Relaxed structures: Fddd TiSi2(010) on I4/mcm CuAl2(110)

1 cell of TiSi2(010) on 1 of CuAl2(110), with [100] along [001]; the film is strained by +0.3% and −0.4% in the plane and +0.2% along its normal. The learned potential PET-MAD placed the film on the substrate, for up to three pairs of terminations. DFT then relaxed up to 6 Å on each side of the interface, with the rest of the substrate held and the rest of the film rigid, and the same atoms of each slab alone.

The strained slab of Fddd TiSi2(010) alone (12 Si and 6 Ti atoms), relaxed in r2SCAN+rVV10:
18
Lattice="4.7912 0 0 2.3956 4.2355 0 0 0 25.6" pbc="T T F"
Si 5.655 4.079 7.129
Ti 2.359 2.16 7.718
Si 1.038 0.121 8.335
Si 4.763 2.278 8.874
Ti 3.533 0.158 9.77
Si 2.317 2.26 10.445
Si 1.127 0.146 11.035
Ti 4.722 2.268 11.7
Si 3.526 0.147 12.491
Si 2.329 2.265 13.114
Ti 1.133 0.148 13.826
Si 4.724 2.263 14.522
Si 3.517 0.144 15.11
Ti 2.331 2.274 15.865
Si 1.139 0.146 16.664
Si 4.65 2.297 17.023
Ti 3.552 0.105 17.871
Si 1.649 1.779 18.47

The interface (12 Al, 6 Cu, 12 Si and 6 Ti atoms), relaxed in r2SCAN+rVV10:
36
Lattice="4.7912 0 0 2.3956 4.2355 0 0 0 38.4" pbc="T T F"
Al 4.788 2.121 7.392
Cu 1.197 0.002 7.831
Cu 3.594 0 7.827
Al 2.395 2.119 8.54
Al 4.79 0.754 9.933
Al 4.79 3.489 9.932
Al 2.396 2.118 11.267
Cu 1.198 0 12.019
Cu 3.593 0 12.019
Al 4.791 2.118 12.788
Al 2.413 0.761 14.116
Al 2.424 3.441 14.108
Al 4.827 2.063 15.461
Cu 3.622 4.195 16.224
Cu 6.027 4.199 16.211
Al 2.361 2.011 17.312
Al 4.73 3.116 18.068
Al 4.914 0.524 18.456
Si 2.574 0.652 19.753
Ti 6.179 2.742 20.253
Si 4.986 0.616 21.086
Si 3.797 2.739 21.509
Ti 2.594 0.622 22.344
Si 6.185 2.741 23.039
Si 4.992 0.626 23.659
Ti 3.792 2.745 24.32
Si 2.595 0.624 25.09
Si 6.188 2.742 25.713
Ti 4.992 0.625 26.425
Si 3.792 2.74 27.121
Si 2.585 0.621 27.709
Ti 6.191 2.751 28.464
Si 4.998 0.623 29.263
Si 3.718 2.774 29.622
Ti 2.62 0.582 30.47
Si 5.508 2.256 31.069
